Relaxed structures: Fddd TiGe2(010) on I4/mmm In(101)

3 cells of TiGe2(010) on 7 of In(101), with [301] along [15-1]; the film is strained by +0.9% and +0.6% in the plane and −0.1% along its normal. The learned potential PET-MAD placed the film on the substrate, for up to three pairs of terminations. DFT then relaxed up to 6 Å on each side of the interface, with the rest of the substrate held and the rest of the film rigid, and the same atoms of each slab alone.

The interface (36 Ge, 35 In and 18 Ti atoms), relaxed in r2SCAN+rVV10:
89
Lattice="-8.2675 2.8819 0 -6.614 -5.7638 0 0 0 38.4" pbc="T T F"
In -8.268 -4.714 6.955
In -13.228 -1.832 6.955
In -9.921 -1.832 6.955
In -6.614 -1.832 6.955
In -3.307 -1.832 6.955
In -8.268 1.05 6.955
In -4.96 1.05 6.955
In -6.614 -5.7 9.662
In -11.574 -2.818 9.662
In -8.267 -2.818 9.662
In -4.96 -2.818 9.662
In -9.921 0.064 9.662
In -6.614 0.064 9.662
In -3.307 0.064 9.662
In -9.921 -3.795 12.293
In -6.614 -3.795 12.293
In -11.575 -0.913 12.293
In -8.268 -0.913 12.293
In -4.96 -0.913 12.293
In -1.653 -0.913 12.293
In -6.614 1.969 12.293
In -13.121 -1.741 14.735
In -6.851 -1.551 14.949
In -5.167 1.02 14.852
In -8.454 1.751 15.042
In -8.47 -4.159 15.104
In -10.039 -1.202 15.173
In -3.299 -1.395 15.28
In -5.473 -3.155 17.122
In -10.902 -3.302 17.289
In -8.007 -0.194 17.412
In -4.748 -0.455 18.169
In -7.784 2.633 18.158
In -8.176 -3.764 18.324
In -10.966 -0.172 18.375
Ge -12.096 -2.476 19.639
Ge -2.102 -0.497 19.584
Ge -7.095 -1.511 19.657
Ti -10.374 -4.357 20.345
Ti -5.426 -3.398 20.327
Ti -8.751 0.458 20.351
Ge -9.576 -1.947 20.933
Ge -14.543 -2.903 21.091
Ge -4.598 -0.999 21.054
Ge -7.931 -3.852 21.627
Ge -11.21 -0.036 21.629
Ge -6.255 0.931 21.552
Ti -12.058 -2.422 22.392
Ti -7.085 -1.469 22.396
Ti -2.132 -0.506 22.373
Ge -10.407 -4.35 23.12
Ge -5.435 -3.386 23.121
Ge -8.74 0.452 23.123
Ge -14.533 -2.906 23.844
Ge -9.57 -1.949 23.799
Ge -4.609 -0.988 23.839
Ti -7.917 -3.867 24.525
Ti -11.223 -0.025 24.525
Ti -6.263 0.936 24.503
Ge -12.051 -2.428 25.249
Ge -7.091 -1.467 25.249
Ge -2.13 -0.506 25.249
Ge -10.398 -4.349 25.978
Ge -5.437 -3.388 25.978
Ge -8.744 0.454 25.978
Ti -14.534 -2.905 26.71
Ti -9.573 -1.944 26.71
Ti -4.612 -0.983 26.71
Ge -7.92 -3.867 27.436
Ge -11.227 -0.024 27.436
Ge -6.267 0.937 27.436
Ge -12.05 -2.424 28.06
Ge -7.089 -1.463 28.06
Ge -2.129 -0.502 28.06
Ti -10.4 -4.347 28.737
Ti -5.439 -3.387 28.737
Ti -8.746 0.456 28.737
Ge -14.53 -2.909 29.686
Ge -9.57 -1.948 29.686
Ge -4.609 -0.988 29.686
Ge -7.909 -3.865 30.299
Ge -11.216 -0.023 30.299
Ge -6.256 0.938 30.299
Ti -12.049 -2.422 30.777
Ti -7.088 -1.461 30.777
Ti -2.128 -0.501 30.777
Ge -10.382 -4.331 31.482
Ge -5.422 -3.37 31.482
Ge -8.729 0.473 31.482

The strained slab of Fddd TiGe2(010) alone (36 Ge and 18 Ti atoms), relaxed in r2SCAN+rVV10:
54
Lattice="-8.2675 2.8819 0 -6.614 -5.7638 0 0 0 25.6" pbc="T T F"
Ge -7.031 -1.29 6.849
Ge -2.077 -0.336 6.85
Ge -11.992 -2.251 6.851
Ti -10.445 -4.289 7.589
Ti -5.485 -3.328 7.588
Ti -8.791 0.515 7.588
Ge -14.464 -2.892 7.97
Ge -9.498 -1.933 7.973
Ge -4.543 -0.971 7.98
Ge -7.93 -3.903 8.743
Ge -11.237 -0.061 8.738
Ge -6.279 0.902 8.741
Ti -12.077 -2.441 9.625
Ti -7.116 -1.48 9.626
Ti -2.156 -0.518 9.626
Ge -10.411 -4.346 10.322
Ge -5.45 -3.387 10.321
Ge -8.758 0.457 10.32
Ge -14.545 -2.914 10.985
Ge -9.584 -1.953 10.984
Ge -4.624 -0.993 10.983
Ti -7.932 -3.878 11.656
Ti -11.239 -0.035 11.655
Ti -6.278 0.925 11.656
Ge -12.063 -2.438 12.44
Ge -7.103 -1.478 12.44
Ge -2.142 -0.517 12.44
Ge -10.41 -4.36 13.168
Ge -5.449 -3.399 13.168
Ge -8.756 0.443 13.168
Ti -14.546 -2.915 13.901
Ti -9.585 -1.955 13.901
Ti -4.625 -0.994 13.901
Ge -7.933 -3.877 14.627
Ge -11.239 -0.035 14.627
Ge -6.279 0.926 14.627
Ge -12.062 -2.434 15.251
Ge -7.101 -1.474 15.251
Ge -2.141 -0.513 15.251
Ti -10.412 -4.358 15.928
Ti -5.452 -3.397 15.928
Ti -8.759 0.445 15.928
Ge -14.543 -2.92 16.877
Ge -9.582 -1.959 16.877
Ge -4.622 -0.998 16.877
Ge -7.921 -3.876 17.489
Ge -11.228 -0.034 17.489
Ge -6.268 0.927 17.489
Ti -12.061 -2.433 17.968
Ti -7.101 -1.472 17.968
Ti -2.14 -0.511 17.968
Ge -10.395 -4.341 18.672
Ge -5.434 -3.381 18.672
Ge -8.741 0.462 18.672
